Relaxed structures: Im-3m V(110) on F-43m ZnTe(110)

4 cells of V(110) on 1 of ZnTe(110), with [1-10] along [1-10]; the film is strained by +2.1% and +2.1% in the plane and −3.3% along its normal. The learned potential PET-MAD placed the film on the substrate, for up to three pairs of terminations. DFT then relaxed up to 6 Å on each side of the interface, with the rest of the substrate held and the rest of the film rigid, and the same atoms of each slab alone.

The interface (Te9V24Zn9), relaxed in r2SCAN+rVV10:
42
Lattice="4.303 0 0 0 6.0853 0 0 0 43.2" pbc="T T F"
Te 2.148 4.4 6.779
Zn 4.298 5.62 7.508
Zn 2.15 3.059 9.04
Te 4.3 1.528 9.145
Te 2.152 4.547 11.248
Zn 0.001 6.075 11.292
Te 0 1.521 13.415
Zn 2.151 3.043 13.415
Zn 0 0 15.566
Te 2.151 4.564 15.566
Te 0 1.521 17.718
Zn 2.151 3.043 17.718
Te 2.152 4.572 19.86
Zn 0 6.082 19.861
Zn 2.153 2.991 21.947
Te 0.001 1.504 22.013
Te 2.151 4.436 24.223
Zn 0.001 0.395 24.382
V 4.302 4.565 26.255
V 2.151 0.124 26.352
V 2.151 2.979 26.428
V 4.302 1.592 26.584
V 2.151 4.616 28.338
V 4.302 0.008 28.37
V 2.151 1.542 28.444
V 4.302 3.13 28.407
V 2.151 0.021 30.415
V 4.302 1.554 30.41
V 2.151 3.095 30.41
V 4.302 4.605 30.404
V 4.302 0.027 32.419
V 2.151 1.548 32.419
V 4.302 3.07 32.419
V 2.151 4.591 32.419
V 2.153 0.02 34.504
V 0.002 1.542 34.504
V 2.153 3.063 34.504
V 0.002 4.585 34.504
V 0.005 0.017 36.398
V 2.157 1.538 36.398
V 0.005 3.059 36.398
V 2.157 4.581 36.398

The strained slab of Im-3m V(110) alone (V24), relaxed in r2SCAN+rVV10:
24
Lattice="4.303 0 0 0 6.0853 0 0 0 23.04" pbc="T T F"
V 2.151 0.023 6.57
V 0 1.544 6.57
V 2.151 3.066 6.57
V 0 4.587 6.57
V 0 0.024 8.476
V 2.151 1.546 8.476
V 0 3.067 8.476
V 2.151 4.588 8.476
V 2.15 0.026 10.522
V 4.302 1.548 10.522
V 2.15 3.069 10.522
V 4.302 4.59 10.522
V 4.301 0.026 12.527
V 2.15 1.547 12.527
V 4.301 3.069 12.527
V 2.15 4.59 12.527
V 2.152 0.019 14.612
V 0.001 1.541 14.612
V 2.152 3.062 14.612
V 0.001 4.583 14.612
V 0.004 0.016 16.506
V 2.156 1.537 16.506
V 0.004 3.058 16.506
V 2.156 4.58 16.506
